Relaxed structures from a DFT study of the gas-phase ligand exchange TiF4 + AlCl3 → TiClF3 + AlCl2F

They can include metastable forms and fragments. Learned potentials proposed many of the starting structures.

A free molecule (4 F and 1 Ti atoms, singlet), relaxed in ωB97X-D3(BJ):
5
pbc="F F F"
Ti 0 0 0
F 0.28 0.577 1.621
F -1.694 0.148 -0.384
F 0.478 -1.673 -0.113
F 0.936 0.949 -1.125

A free molecule (1 Cl, 3 F and 1 Ti atoms, singlet), relaxed in ωB97X-D3(BJ):
5
pbc="F F F"
Ti 0.023 -0.044 0.064
Cl -0.607 1.14 -1.648
F -1.299 -1.026 0.622
F 1.347 -1.076 -0.39
F 0.536 1.006 1.352

The products' complex (1 Al, 3 Cl, 4 F and 1 Ti atoms, singlet), relaxed in ωB97X-D3(BJ):
9
pbc="F F F"
Ti 0.272 -0.026 -1.308
F -0.84 -0.744 -2.423
F 1.734 -0.755 -1.88
F -1.206 -0.166 0.058
F 1.087 -0.139 0.539
Al -0.333 -0.107 1.607
Cl 0.363 2.076 -1.733
Cl -0.547 1.752 2.497
Cl -0.53 -1.891 2.643

An intermediate (1 Al, 3 Cl, 4 F and 1 Ti atoms, singlet), relaxed in ωB97X-D3(BJ):
9
pbc="F F F"
Ti 1.217 0.683 -0.338
F 2.47 -0.115 0.547
F 0.137 -1.064 -0.298
F 1.388 0.504 -2.049
F 1.683 2.346 -0.134
Al -1.459 -0.855 0.399
Cl -2.94 -1.021 -1.044
Cl -0.886 1.308 0.67
Cl -1.609 -1.786 2.246

An intermediate (1 Al, 3 Cl, 4 F and 1 Ti atoms, singlet), relaxed in ωB97X-D3(BJ):
9
pbc="F F F"
Ti 0.531 -0.435 0.994
F -0.504 -0.587 2.373
F -0.487 1.258 0.307
F 1.214 -2.02 0.83
F 1.854 0.511 1.588
Al -0.739 0.65 -1.316
Cl 1.339 0.083 -1.49
Cl -1.481 -1.232 -0.557
Cl -1.728 1.772 -2.728
